Relaxed crystal structures

YbOCl (R-3m), relaxed in r2SCAN+rVV10:
{"group": "R-3m", "cell": {"a": 3.71, "c": 27.546}, "sites": [["Yb", "6c", 0, 0, 0.1157], ["O", "6c", 0, 0, 0.1968], ["Cl", "6c", 0, 0, 0.3872]]}

YbOBr (P4/nmm), relaxed in r2SCAN+rVV10:
{"group": "P4/nmm", "origin": 2, "cell": {"a": 3.746, "c": 8.318}, "sites": [["Yb", "2c", 0.25, 0.25, 0.1362], ["O", "2a", 0.75, 0.25, 0], ["Br", "2c", 0.25, 0.25, 0.6687]]}

YbOCl (Pmmn), relaxed in r2SCAN+rVV10:
{"group": "Pmmn", "origin": 2, "cell": {"a": 4.098, "b": 3.677, "c": 8.23}, "sites": [["Yb", "2b", 0.25, 0.75, 0.1254], ["O", "2a", 0.25, 0.25, 0.9687], ["Cl", "2a", 0.25, 0.25, 0.3515]]}

YbHO (F-43m), relaxed in r2SCAN+rVV10:
{"group": "F-43m", "cell": {"a": 5.145}, "sites": [["Yb", "4a", 0, 0, 0], ["O", "4c", 0.25, 0.25, 0.25], ["H", "4d", 0.75, 0.75, 0.75]]}

YbOCl (P4/nmm), relaxed in r2SCAN+rVV10:
{"group": "P4/nmm", "origin": 2, "cell": {"a": 3.779, "c": 6.734}, "sites": [["Yb", "2c", 0.25, 0.25, 0.1681], ["O", "2a", 0.75, 0.25, 0], ["Cl", "2c", 0.25, 0.25, 0.6327]]}

YbOI (P4/nmm), relaxed in r2SCAN+rVV10:
{"group": "P4/nmm", "origin": 2, "cell": {"a": 3.85, "c": 9.248}, "sites": [["Yb", "2c", 0.25, 0.25, 0.1163], ["O", "2a", 0.75, 0.25, 0], ["I", "2c", 0.25, 0.25, 0.6761]]}

YbOCl (P213), relaxed in r2SCAN+rVV10:
{"group": "P2_13", "cell": {"a": 5.893}, "sites": [["Yb", "4a", 0.0734, 0.0734, 0.0734], ["Cl", "4a", 0.3414, 0.3414, 0.3414], ["O", "4a", 0.6489, 0.6489, 0.6489]]}

YbSBr (Pmmn), relaxed in r2SCAN+rVV10:
{"group": "Pmmn", "origin": 2, "cell": {"a": 5.312, "b": 4.025, "c": 7.841}, "sites": [["Yb", "2b", 0.25, 0.75, 0.1388], ["S", "2a", 0.25, 0.25, 0.9095], ["Br", "2a", 0.25, 0.25, 0.3799]]}

YbCO (C2/m), relaxed in r2SCAN+rVV10:
{"group": "C2/m", "cell": {"a": 6.52, "b": 3.596, "c": 6.849, "beta": 96.75}, "sites": [["Yb", "4i", 0.3106, 0, 0.2927], ["O", "4i", 0.3531, 0, 0.6228], ["C", "4i", 0.9489, 0, 0.0715]]}

CaOCl (R-3m), no spin, relaxed in r2SCAN+rVV10:
{"group": "R-3m", "cell": {"a": 3.892, "c": 26.249}, "sites": [["Ca", "6c", 0, 0, 0.1114], ["O", "6c", 0, 0, 0.2001], ["Cl", "6c", 0, 0, 0.3805]]}
